Relaxed structures from a DFT study of a free-standing 1.06 nm thick (110) film of IrAl (Pm-3m); 5 atomic layers, with 7.9 O atoms/nm² adsorbed in an ordered layer on the top face

They can include metastable forms, forms that only their symmetry keeps from distorting, and reference structures, such as a clean host or a free molecule. Many lattices were held, and may come from another functional.

A film (5 Al, 5 Ir and 1 O atoms), relaxed in PBEsol:
11
Lattice="2.994 0 0 0 4.2341 0 0 0 23.5" pbc="T T F"
Al 1.511 2.125 7.346
Ir 0.013 0.008 7.597
Al 1.509 0.007 9.578
Ir 0.011 2.125 9.666
Ir 0.009 0.007 11.748
Al 1.505 2.125 11.707
Ir 0.005 2.121 13.827
Al 1.501 0.004 13.865
Al 1.495 2.114 15.943
Ir 2.989 4.233 16.042
O 2.98 4.211 17.868

A film (5 Al, 5 Ir and 1 O atoms), relaxed in PBEsol:
11
Lattice="2.994 0 0 0 4.2341 0 0 0 23.5" pbc="T T F"
Al 1.507 2.157 7.37
Ir 0.009 0.047 7.601
Al 1.505 0.023 9.584
Ir 0.007 2.145 9.675
Ir 0.005 0.007 11.746
Al 1.503 2.118 11.734
Al 1.5 4.193 13.823
Ir 0.003 2.06 13.88
Al 1.498 1.931 16.041
Ir 0.001 3.89 15.963
O 1.497 0.509 17.125

A film (5 Al, 5 Ir and 1 O atoms), relaxed in PBEsol:
11
Lattice="2.994 0 0 0 4.2341 0 0 0 23.5" pbc="T T F"
Al 1.636 2.125 7.435
Ir 0.139 0.004 7.65
Al 1.636 0.024 9.637
Ir 0.139 2.142 9.724
Ir 0.139 0.041 11.769
Al 1.636 2.152 11.817
Al 1.636 0.032 13.861
Ir 0.139 2.18 13.894
Ir 0.139 0.08 15.81
Al 1.636 2.264 16.384
O 0.139 1.686 17.228

A film (5 Al, 5 Ir and 1 O atoms), relaxed in r2SCAN:
11
Lattice="2.994 0 0 0 4.2341 0 0 0 23.5" pbc="T T F"
Al 1.636 2.123 7.445
Ir 0.139 0.001 7.64
Al 1.636 0.02 9.63
Ir 0.139 2.137 9.725
Ir 0.139 0.034 11.772
Al 1.636 2.146 11.816
Al 1.636 0.027 13.868
Ir 0.139 2.175 13.891
Ir 0.139 0.079 15.817
Al 1.636 2.253 16.381
O 0.139 1.732 17.225
